Relaxed structures: BaHfP2O8

In BaHfP2O8, every Hf atom was replaced by Ti or Zr. Each began in the structure of BaHfP2O8, and the atoms and the lattice relaxed within its symmetry.

BaHfP2O8 (P-3m1), relaxed in HSE06 (VASP):
{"group": "P-3m1", "cell": {"a": 5.244, "c": 7.57}, "sites": [["Ba", "1a", 0, 0, 0], ["Hf", "1b", 0, 0, 0.5], ["O", "2d", "1/3", "2/3", 0.062], ["O", "6i", 0.1752, 0.3505, 0.3319], ["P", "2d", "1/3", "2/3", 0.26]]}

BaHfP2O8 (P-3m1), relaxed in PBEsol (VASP):
{"group": "P-3m1", "cell": {"a": 5.253, "c": 7.426}, "sites": [["Ba", "1a", 0, 0, 0], ["Hf", "1b", 0, 0, 0.5], ["O", "2d", "1/3", "2/3", 0.0495], ["O", "6i", 0.1743, 0.3486, 0.328], ["P", "2d", "1/3", "2/3", 0.2531]]}

BaHfP2O8 (P-3m1), relaxed in LDA (GPAW):
{"group": "P-3m1", "cell": {"a": 5.226, "c": 7.324}, "sites": [["Ba", "1a", 0, 0, 0], ["Hf", "1b", 0, 0, 0.5], ["O", "2d", "1/3", "2/3", 0.0429], ["O", "6i", 0.1738, 0.3476, 0.3254], ["P", "2d", "1/3", "2/3", 0.2491]]}

BaHfP2O8 (P-3m1), relaxed in SOGGA11 (VASP):
{"group": "P-3m1", "cell": {"a": 5.326, "c": 8.211}, "sites": [["Ba", "1a", 0, 0, 0], ["Hf", "1b", 0, 0, 0.5], ["O", "2d", "1/3", "2/3", 0.0964], ["O", "6i", 0.1767, 0.3535, 0.3452], ["P", "2d", "1/3", "2/3", 0.2803]]}

BaHfP2O8 (P-3m1), relaxed in HSE12 (VASP):
{"group": "P-3m1", "cell": {"a": 5.232, "c": 7.561}, "sites": [["Ba", "1a", 0, 0, 0], ["Hf", "1b", 0, 0, 0.5], ["O", "2d", "1/3", "2/3", 0.0625], ["O", "6i", 0.1753, 0.3506, 0.332], ["P", "2d", "1/3", "2/3", 0.2602]]}

BaHfP2O8 (P-3m1), relaxed in LDA+U (SIESTA):
{"group": "P-3m1", "cell": {"a": 5.197, "c": 7.308}, "sites": [["Ba", "1a", 0, 0, 0], ["Hf", "1b", 0, 0, 0.5], ["O", "2d", "1/3", "2/3", 0.0404], ["O", "6i", 0.1732, 0.3464, 0.3248], ["P", "2d", "1/3", "2/3", 0.2477]]}

BaTiP2O8 (P-3m1), relaxed in LDA (GPAW):
{"group": "P-3m1", "cell": {"a": 5.126, "c": 7.16}, "sites": [["Ba", "1a", 0, 0, 0], ["O", "2d", "1/3", "2/3", 0.0501], ["O", "6i", 0.1702, 0.3404, 0.3368], ["P", "2d", "1/3", "2/3", 0.2613], ["Ti", "1b", 0, 0, 0.5]]}

BaTiP2O8 (P-3m1), relaxed in SOGGA11 (VASP):
{"group": "P-3m1", "cell": {"a": 5.221, "c": 8.046}, "sites": [["Ba", "1a", 0, 0, 0], ["O", "2d", "1/3", "2/3", 0.1013], ["O", "6i", 0.1732, 0.3463, 0.3535], ["P", "2d", "1/3", "2/3", 0.2893], ["Ti", "1b", 0, 0, 0.5]]}

BaTiP2O8 (P-3m1), relaxed in HSE12 (VASP):
{"group": "P-3m1", "cell": {"a": 5.121, "c": 7.416}, "sites": [["Ba", "1a", 0, 0, 0], ["O", "2d", "1/3", "2/3", 0.07], ["O", "6i", 0.1714, 0.3429, 0.3426], ["P", "2d", "1/3", "2/3", 0.2719], ["Ti", "1b", 0, 0, 0.5]]}

BaTiP2O8 (P-3m1), relaxed in LDA+U (SIESTA):
{"group": "P-3m1", "cell": {"a": 5.114, "c": 7.16}, "sites": [["Ba", "1a", 0, 0, 0], ["O", "2d", "1/3", "2/3", 0.0469], ["O", "6i", 0.17, 0.34, 0.3346], ["P", "2d", "1/3", "2/3", 0.2588], ["Ti", "1b", 0, 0, 0.5]]}
